Relaxed point defects in MgCaSi2O6 (C2/c)

Each is one defect in a periodic cell, named by the atoms that it adds and removes. Nearby atoms may have rearranged, and its site needn't be the most stable one. Unless it was free, the lattice is the bulk crystal's, which may come from another functional.

One O vacancy (Ca12Mg12O71Si24), relaxed in r2SCAN:
119
Lattice="-1.4362 -8.9072 5.0603 5.4504 -8.9072 15.1565 -12.6314 -8.9072 10.145" pbc="T T T"
Ca -1.053 -2.659 3.781
O 0.014 -4.612 5.075
O -2.892 -4.289 5.052
O -5.217 -6.669 5.979
Mg -1.753 -9.694 6.319
Ca -1.799 -6.233 6.317
Si -4.61 -8.069 6.427
O -3.071 -8.121 6.87
O -5.571 -8.745 7.612
O -1.212 -9.671 8.307
O -5.936 -11.129 8.506
O -1.064 -6.675 8.497
Si 0.337 -9.705 8.73
Mg -2.505 -8.089 8.851
Ca -7.405 -7.143 8.867
Si -5.326 -9.732 8.958
O -3.785 -9.683 9.399
O -6.283 -9.049 10.141
O -9.184 -8.713 10.111
O 0.568 -8.732 10.099
O -1.94 -8.118 10.836
O -6.83 -12.555 10.857
O -1.756 -11.122 11.027
O 3.099 -6.677 11.014
O -11.531 -11.128 11.052
Si -5.29 -12.511 11.295
Si -0.401 -8.061 11.28
Mg -8.102 -14.164 11.401
Ca 1.633 -10.662 11.371
Ca -8.162 -10.638 11.406
Mg -3.221 -9.713 11.381
Si -10.928 -12.524 11.505
Si -1.173 -12.528 11.477
O -4.664 -11.119 11.743
O -9.39 -12.579 11.949
O 0.37 -12.615 11.915
O -5.048 -13.501 12.642
O -0.155 -9.053 12.623
O 2.751 -8.75 12.649
O -11.887 -13.191 12.698
O -2.134 -13.195 12.666
O -7.548 -14.138 13.392
O -2.658 -9.678 13.362
O 2.383 -11.135 13.539
O -12.251 -15.581 13.562
O -7.365 -11.131 13.564
Si -6.004 -14.186 13.824
Si -1.119 -9.731 13.806
Mg -8.817 -12.526 13.919
Mg 0.934 -12.542 13.905
Ca -3.942 -11.577 13.913
Si -11.651 -14.19 14.035
Si -1.891 -14.188 14.009
Si 2.996 -9.738 13.995
O -5.393 -15.583 14.274
O -0.512 -11.132 14.25
O -0.343 -14.153 14.433
O -10.116 -14.139 14.503
O -2.844 -13.51 15.197
O -5.756 -13.198 15.172
O -13.117 -17.01 15.921
O -8.25 -12.551 15.906
O 1.498 -12.57 15.884
O -8.124 -15.583 16.109
O -3.21 -11.121 16.081
Si 3.039 -12.514 16.328
Si -11.552 -16.779 16.371
Ca -4.649 -15.126 16.44
Mg 0.216 -14.164 16.436
Mg -9.476 -14.116 16.438
Si -6.709 -12.51 16.354
Si -7.487 -16.975 16.55
Si -2.605 -12.516 16.541
O -1.236 -15.568 16.793
O 3.658 -11.118 16.769
O -5.945 -17.013 16.987
O -1.065 -12.569 16.981
O -11.334 -17.908 17.717
O -8.439 -17.649 17.741
O -6.487 -13.508 17.696
O 3.281 -13.5 17.675
O -3.568 -13.192 17.725
O -8.988 -14.157 18.427
O 0.78 -14.129 18.416
O -3.929 -15.582 18.614
Si -7.444 -14.191 18.88
Si 2.32 -14.18 18.86
Mg -5.378 -16.991 18.971
Ca -10.252 -16.068 19.019
Ca -0.498 -16.027 18.965
Mg -0.506 -12.526 18.973
Si -8.194 -18.643 19.079
Si -3.323 -14.185 19.07
O -11.693 -20.016 19.335
O -6.835 -15.588 19.329
O 2.928 -15.581 19.301
O -6.656 -18.589 19.523
O -1.784 -14.131 19.513
O 0.595 -17.964 20.237
O -2.311 -17.651 20.212
O -9.156 -17.965 20.266
O -4.812 -17.021 20.951
Si -3.274 -16.974 21.398
Ca -1.226 -19.577 21.496
Mg -6.088 -18.614 21.508
Si -8.915 -16.979 21.616
O -7.535 -20.025 21.867
O -2.666 -15.576 21.851
O -7.376 -17.023 22.055
O -3.031 -17.968 22.736
O -5.53 -18.58 23.485
Si -3.993 -18.618 23.946
Ca -6.8 -20.476 24.038
Mg -6.802 -16.992 24.046
O -3.394 -20.027 24.386
O -8.096 -18.591 24.58
O -5.725 -22.423 25.318
O -8.644 -22.111 25.284
Ca -7.536 -24.035 26.561
